Relaxed structures from a DFT study of the reaction SiH3CH3(g) → SiH3* + CH3* (dissociative adsorption) at the two atoms of one dimer (bare Ge and bare Ge) on otherwise H-covered Si(001)-2×1

They can include metastable forms and reference structures, such as a clean host or a free molecule. Learned potentials proposed many of the starting structures, and made any amorphous part.

A slab (CGe2H52Si111), relaxed in r2SCAN+rVV10 with the first 64 atoms held:
166
Lattice="15.3748 0 0 0 15.3748 0 0 0 27.5" pbc="T T F"
H 1.922 0.789 6
H 5.766 0.789 6
H 9.609 0.789 6
H 13.453 0.789 6
H 1.922 3.055 6
H 5.766 3.055 6
H 9.609 3.055 6
H 13.453 3.055 6
H 1.922 4.633 6
H 5.766 4.633 6
H 9.609 4.633 6
H 13.453 4.633 6
H 1.922 6.899 6
H 5.766 6.899 6
H 9.609 6.899 6
H 13.453 6.899 6
H 1.922 8.476 6
H 5.766 8.476 6
H 9.609 8.476 6
H 13.453 8.476 6
H 1.922 10.742 6
H 5.766 10.742 6
H 9.609 10.742 6
H 13.453 10.742 6
H 1.922 12.32 6
H 5.766 12.32 6
H 9.609 12.32 6
H 13.453 12.32 6
H 1.922 14.586 6
H 5.766 14.586 6
H 9.609 14.586 6
H 13.453 14.586 6
Si 1.922 1.922 6.968
Si 5.766 1.922 6.968
Si 9.609 1.922 6.968
Si 13.453 1.922 6.968
Si 1.922 5.766 6.968
Si 5.766 5.766 6.968
Si 9.609 5.766 6.968
Si 13.453 5.766 6.968
Si 1.922 9.609 6.968
Si 5.766 9.609 6.968
Si 9.609 9.609 6.968
Si 13.453 9.609 6.968
Si 1.922 13.453 6.968
Si 5.766 13.453 6.968
Si 9.609 13.453 6.968
Si 13.453 13.453 6.968
Si 0 1.922 8.327
Si 3.844 1.922 8.327
Si 7.687 1.922 8.327
Si 11.531 1.922 8.327
Si 0 5.766 8.327
Si 3.844 5.766 8.327
Si 7.687 5.766 8.327
Si 11.531 5.766 8.327
Si 0 9.609 8.327
Si 3.844 9.609 8.327
Si 7.687 9.609 8.327
Si 11.531 9.609 8.327
Si 0 13.453 8.327
Si 3.844 13.453 8.327
Si 7.687 13.453 8.327
Si 11.531 13.453 8.327
Si 3.878 0 9.685
Si 7.656 0 9.684
Si 11.566 0 9.682
Si 15.344 0 9.682
Si 3.875 3.843 9.683
Si 7.656 3.844 9.685
Si 11.565 3.842 9.682
Si 15.34 3.843 9.683
Si 3.875 7.688 9.685
Si 7.659 7.688 9.685
Si 11.566 7.688 9.685
Si 15.339 7.688 9.684
Si 3.875 11.531 9.684
Si 7.655 11.53 9.686
Si 11.561 11.531 9.685
Si 15.339 11.531 9.683
Si 1.923 0.001 10.958
Si 9.611 0 10.956
Si 1.921 3.843 10.956
Si 9.611 3.841 10.958
Si 1.92 7.687 10.957
Si 9.611 7.687 10.963
Si 1.92 11.532 10.956
Si 9.607 11.528 10.964
Si 5.768 0.001 11.128
Si 13.456 0.001 11.122
Si 5.764 3.841 11.124
Si 13.452 3.845 11.124
Si 5.768 7.688 11.123
Si 13.454 7.687 11.129
Si 5.763 11.534 11.125
Si 13.45 11.529 11.124
Si 1.923 1.923 12.274
Si 9.615 1.92 12.274
Si 1.917 5.765 12.272
Si 9.652 5.764 12.277
Si 1.914 9.611 12.272
Si 9.645 9.604 12.29
Si 1.922 13.453 12.273
Si 9.615 13.455 12.272
Si 5.769 1.923 12.533
Si 13.453 1.922 12.521
Si 5.756 5.767 12.522
Si 13.433 5.762 12.527
Si 5.754 9.608 12.526
Si 13.431 9.613 12.527
Si 5.768 13.453 12.532
Si 13.453 13.455 12.52
Si 7.799 5.712 13.736
Si 0.108 1.923 13.765
Si 3.735 1.923 13.769
Si 7.803 1.919 13.77
Si 11.428 1.925 13.766
Si 0.094 5.761 13.753
Si 3.728 5.765 13.771
Si 11.431 5.834 13.807
Si 11.431 9.54 13.811
Si 0.092 9.614 13.754
Si 3.724 9.61 13.773
Si 7.789 9.66 13.759
Si 0.107 13.455 13.764
Si 3.734 13.455 13.768
Si 7.804 13.46 13.767
Si 11.429 13.452 13.764
Ge 8.706 7.68 14.755
Si 0.715 0.001 14.985
Si 3.123 0.001 14.988
Si 8.417 0.001 14.99
Si 10.825 0.001 14.983
Si 0.711 3.847 14.983
Si 3.119 3.843 14.989
Si 8.443 3.832 14.987
Si 10.852 3.864 14.969
Si 0.683 7.688 14.968
Si 3.083 7.686 14.974
Si 0.706 11.53 14.981
Si 3.114 11.536 14.986
Si 10.855 11.513 14.968
Si 8.448 11.553 14.987
Ge 11.141 7.686 15.41
H 0.181 0 16.379
H 3.659 0 16.382
H 11.358 0 16.378
H 0.177 3.847 16.378
H 3.656 3.849 16.383
H 11.362 3.837 16.373
H 7.889 3.866 16.375
H 5.867 6.547 16.401
H 0.161 7.687 16.367
H 3.568 7.682 16.386
H 5.699 9.62 16.447
H 0.174 11.53 16.377
H 3.647 11.536 16.383
H 7.904 11.543 16.379
H 11.362 11.543 16.373
H 7.879 15.373 16.383
H 8.007 7.646 16.538
Si 6.647 7.485 17.238
C 5.905 9.173 17.422
H 4.962 9.118 17.97
H 6.583 9.834 17.965
H 7.015 6.854 18.527

A slab (CGe2H52Si111), relaxed in r2SCAN+rVV10 with the first 64 atoms held:
166
Lattice="15.3748 0 0 0 15.3748 0 0 0 27.5" pbc="T T F"
H 1.922 0.789 6
H 5.766 0.789 6
H 9.609 0.789 6
H 13.453 0.789 6
H 1.922 3.055 6
H 5.766 3.055 6
H 9.609 3.055 6
H 13.453 3.055 6
H 1.922 4.633 6
H 5.766 4.633 6
H 9.609 4.633 6
H 13.453 4.633 6
H 1.922 6.899 6
H 5.766 6.899 6
H 9.609 6.899 6
H 13.453 6.899 6
H 1.922 8.476 6
H 5.766 8.476 6
H 9.609 8.476 6
H 13.453 8.476 6
H 1.922 10.742 6
H 5.766 10.742 6
H 9.609 10.742 6
H 13.453 10.742 6
H 1.922 12.32 6
H 5.766 12.32 6
H 9.609 12.32 6
H 13.453 12.32 6
H 1.922 14.586 6
H 5.766 14.586 6
H 9.609 14.586 6
H 13.453 14.586 6
Si 1.922 1.922 6.968
Si 5.766 1.922 6.968
Si 9.609 1.922 6.968
Si 13.453 1.922 6.968
Si 1.922 5.766 6.968
Si 5.766 5.766 6.968
Si 9.609 5.766 6.968
Si 13.453 5.766 6.968
Si 1.922 9.609 6.968
Si 5.766 9.609 6.968
Si 9.609 9.609 6.968
Si 13.453 9.609 6.968
Si 1.922 13.453 6.968
Si 5.766 13.453 6.968
Si 9.609 13.453 6.968
Si 13.453 13.453 6.968
Si 0 1.922 8.327
Si 3.844 1.922 8.327
Si 7.687 1.922 8.327
Si 11.531 1.922 8.327
Si 0 5.766 8.327
Si 3.844 5.766 8.327
Si 7.687 5.766 8.327
Si 11.531 5.766 8.327
Si 0 9.609 8.327
Si 3.844 9.609 8.327
Si 7.687 9.609 8.327
Si 11.531 9.609 8.327
Si 0 13.453 8.327
Si 3.844 13.453 8.327
Si 7.687 13.453 8.327
Si 11.531 13.453 8.327
Si 3.877 0 9.685
Si 7.656 0 9.684
Si 11.566 0 9.683
Si 15.343 0 9.683
Si 3.873 3.843 9.682
Si 7.657 3.844 9.684
Si 11.566 3.843 9.684
Si 15.338 3.844 9.685
Si 3.874 7.687 9.683
Si 7.66 7.687 9.684
Si 11.567 7.687 9.687
Si 15.337 7.687 9.685
Si 3.873 11.532 9.682
Si 7.656 11.531 9.684
Si 11.565 11.531 9.685
Si 15.338 11.531 9.685
Si 1.922 0 10.958
Si 9.611 -0.001 10.957
Si 1.919 3.844 10.957
Si 9.611 3.842 10.958
Si 1.919 7.687 10.957
Si 9.612 7.687 10.963
Si 1.919 11.531 10.957
Si 9.61 11.53 10.96
Si 5.767 0 11.126
Si 13.455 0 11.124
Si 5.763 3.838 11.118
Si 13.451 3.85 11.131
Si 5.768 7.687 11.118
Si 13.453 7.687 11.135
Si 5.763 11.538 11.118
Si 13.451 11.525 11.132
Si 1.922 1.922 12.274
Si 9.615 1.92 12.273
Si 1.916 5.766 12.274
Si 9.648 5.764 12.281
Si 1.915 9.609 12.273
Si 9.648 9.608 12.283
Si 1.921 13.453 12.274
Si 9.614 13.453 12.273
Si 5.767 1.922 12.529
Si 13.453 1.922 12.524
Si 5.754 5.763 12.513
Si 13.431 5.767 12.541
Si 5.753 9.612 12.512
Si 13.431 9.608 12.541
Si 5.768 13.453 12.529
Si 13.452 13.453 12.524
Si 7.788 5.706 13.733
Si 7.786 9.672 13.735
Si 0.108 1.922 13.767
Si 3.735 1.922 13.767
Si 7.802 1.917 13.765
Si 11.426 1.925 13.768
Si 0.101 5.767 13.764
Si 3.731 5.764 13.765
Si 11.421 5.836 13.819
Si 11.422 9.539 13.819
Si 0.101 9.608 13.764
Si 3.73 9.612 13.764
Si 0.108 13.452 13.767
Si 3.735 13.453 13.767
Si 7.801 13.458 13.767
Si 11.426 13.45 13.768
Ge 8.667 7.689 14.74
Si 0.717 0 14.986
Si 3.125 0 14.987
Si 8.413 0 14.987
Si 10.821 0 14.984
Si 0.714 3.846 14.985
Si 3.123 3.843 14.985
Si 8.436 3.827 14.986
Si 10.845 3.862 14.974
Si 0.714 7.688 14.985
Si 3.123 7.688 14.98
Si 0.714 11.528 14.985
Si 3.123 11.532 14.985
Si 8.437 11.548 14.988
Si 10.845 11.513 14.974
Ge 11.099 7.688 15.419
H 7.58 7.698 16.328
H 0.184 0 16.381
H 3.661 0 16.381
H 7.875 0.001 16.381
H 11.352 0.001 16.38
H 0.185 3.844 16.381
H 3.661 3.849 16.38
H 11.351 3.833 16.38
H 7.875 3.851 16.372
H 0.188 7.687 16.383
H 3.663 7.689 16.375
H 0.185 11.529 16.381
H 3.662 11.526 16.379
H 7.879 11.521 16.375
H 11.352 11.543 16.38
Si 7.943 7.515 17.811
H 8.767 6.289 17.885
H 8.726 8.716 18.173
H 5.754 6.512 18.352
H 5.713 8.269 18.555
C 6.319 7.375 18.705
H 6.493 7.254 19.777

A slab (CGe2H52Si111), relaxed in r2SCAN+rVV10 with the first 64 atoms held:
166
Lattice="15.3748 0 0 0 15.3748 0 0 0 27.5" pbc="T T F"
H 1.922 0.789 6
H 5.766 0.789 6
H 9.609 0.789 6
H 13.453 0.789 6
H 1.922 3.055 6
H 5.766 3.055 6
H 9.609 3.055 6
H 13.453 3.055 6
H 1.922 4.633 6
H 5.766 4.633 6
H 9.609 4.633 6
H 13.453 4.633 6
H 1.922 6.899 6
H 5.766 6.899 6
H 9.609 6.899 6
H 13.453 6.899 6
H 1.922 8.476 6
H 5.766 8.476 6
H 9.609 8.476 6
H 13.453 8.476 6
H 1.922 10.742 6
H 5.766 10.742 6
H 9.609 10.742 6
H 13.453 10.742 6
H 1.922 12.32 6
H 5.766 12.32 6
H 9.609 12.32 6
H 13.453 12.32 6
H 1.922 14.586 6
H 5.766 14.586 6
H 9.609 14.586 6
H 13.453 14.586 6
Si 1.922 1.922 6.968
Si 5.766 1.922 6.968
Si 9.609 1.922 6.968
Si 13.453 1.922 6.968
Si 1.922 5.766 6.968
Si 5.766 5.766 6.968
Si 9.609 5.766 6.968
Si 13.453 5.766 6.968
Si 1.922 9.609 6.968
Si 5.766 9.609 6.968
Si 9.609 9.609 6.968
Si 13.453 9.609 6.968
Si 1.922 13.453 6.968
Si 5.766 13.453 6.968
Si 9.609 13.453 6.968
Si 13.453 13.453 6.968
Si 0 1.922 8.327
Si 3.844 1.922 8.327
Si 7.687 1.922 8.327
Si 11.531 1.922 8.327
Si 0 5.766 8.327
Si 3.844 5.766 8.327
Si 7.687 5.766 8.327
Si 11.531 5.766 8.327
Si 0 9.609 8.327
Si 3.844 9.609 8.327
Si 7.687 9.609 8.327
Si 11.531 9.609 8.327
Si 0 13.453 8.327
Si 3.844 13.453 8.327
Si 7.687 13.453 8.327
Si 11.531 13.453 8.327
Si 3.877 0 9.684
Si 7.656 0 9.684
Si 11.568 0 9.682
Si 15.344 0 9.683
Si 3.873 3.843 9.682
Si 7.653 3.844 9.683
Si 11.565 3.844 9.685
Si 15.338 3.844 9.685
Si 3.875 7.687 9.684
Si 7.661 7.687 9.686
Si 11.568 7.687 9.687
Si 15.338 7.687 9.686
Si 3.873 11.532 9.682
Si 7.653 11.531 9.682
Si 11.564 11.53 9.685
Si 15.339 11.531 9.684
Si 1.923 0.001 10.958
Si 1.92 3.844 10.958
Si 9.608 3.841 10.956
Si 1.92 7.687 10.959
Si 9.613 7.685 10.966
Si 1.919 11.532 10.957
Si 9.605 11.532 10.956
Si 9.613 15.373 10.953
Si 5.767 -0.001 11.125
Si 13.457 0.002 11.124
Si 5.762 3.839 11.121
Si 13.451 3.849 11.132
Si 5.769 7.687 11.121
Si 13.454 7.687 11.135
Si 5.762 11.537 11.121
Si 13.452 11.528 11.129
Si 1.923 1.923 12.274
Si 9.617 1.918 12.268
Si 1.92 5.766 12.275
Si 9.65 5.762 12.284
Si 1.919 9.61 12.273
Si 9.648 9.608 12.283
Si 1.922 13.453 12.274
Si 9.614 13.454 12.271
Si 5.766 1.921 12.527
Si 13.454 1.923 12.525
Si 5.753 5.764 12.518
Si 13.437 5.765 12.543
Si 5.752 9.611 12.516
Si 13.441 9.611 12.535
Si 5.767 13.453 12.53
Si 13.455 13.455 12.523
Si 0.11 1.923 13.768
Si 3.735 1.922 13.768
Si 7.802 1.913 13.756
Si 11.426 1.926 13.766
Si 7.783 5.705 13.751
Si 0.105 5.766 13.766
Si 3.732 5.766 13.772
Si 11.425 5.823 13.821
Si 0.104 9.61 13.764
Si 3.73 9.611 13.769
Si 11.43 9.556 13.808
Si 7.78 9.667 13.753
Si 0.11 13.453 13.767
Si 3.735 13.454 13.768
Si 7.803 13.457 13.767
Si 11.428 13.454 13.763
Ge 8.75 7.686 14.654
Si 0.718 0 14.986
Si 3.126 0 14.987
Si 8.413 0.001 14.985
Si 10.822 0.001 14.982
Si 0.717 3.846 14.987
Si 3.126 3.843 14.989
Si 8.434 3.815 14.987
Si 10.842 3.855 14.985
Si 0.713 7.689 14.984
Si 3.121 7.69 14.988
Si 0.715 11.53 14.985
Si 3.124 11.534 14.988
Si 10.852 11.52 14.974
Si 8.444 11.55 14.992
Ge 11.116 7.698 15.396
H 0.184 0 16.38
H 3.663 0.001 16.381
H 7.874 0.005 16.378
H 11.355 0.001 16.377
H 0.184 3.844 16.382
H 3.666 3.845 16.382
H 7.854 3.814 16.363
H 11.352 3.823 16.388
H 0.183 7.689 16.379
H 3.649 7.694 16.383
H 0.182 11.531 16.38
H 3.662 11.531 16.381
H 7.89 11.525 16.378
H 11.364 11.545 16.377
H 6.201 6.23 16.674
H 6.834 7.874 16.858
H 9.149 5.893 17.435
C 6.582 6.955 17.397
H 5.769 7.202 18.082
Si 8.043 6.274 18.351
H 7.634 5.071 19.118
H 8.558 7.296 19.297
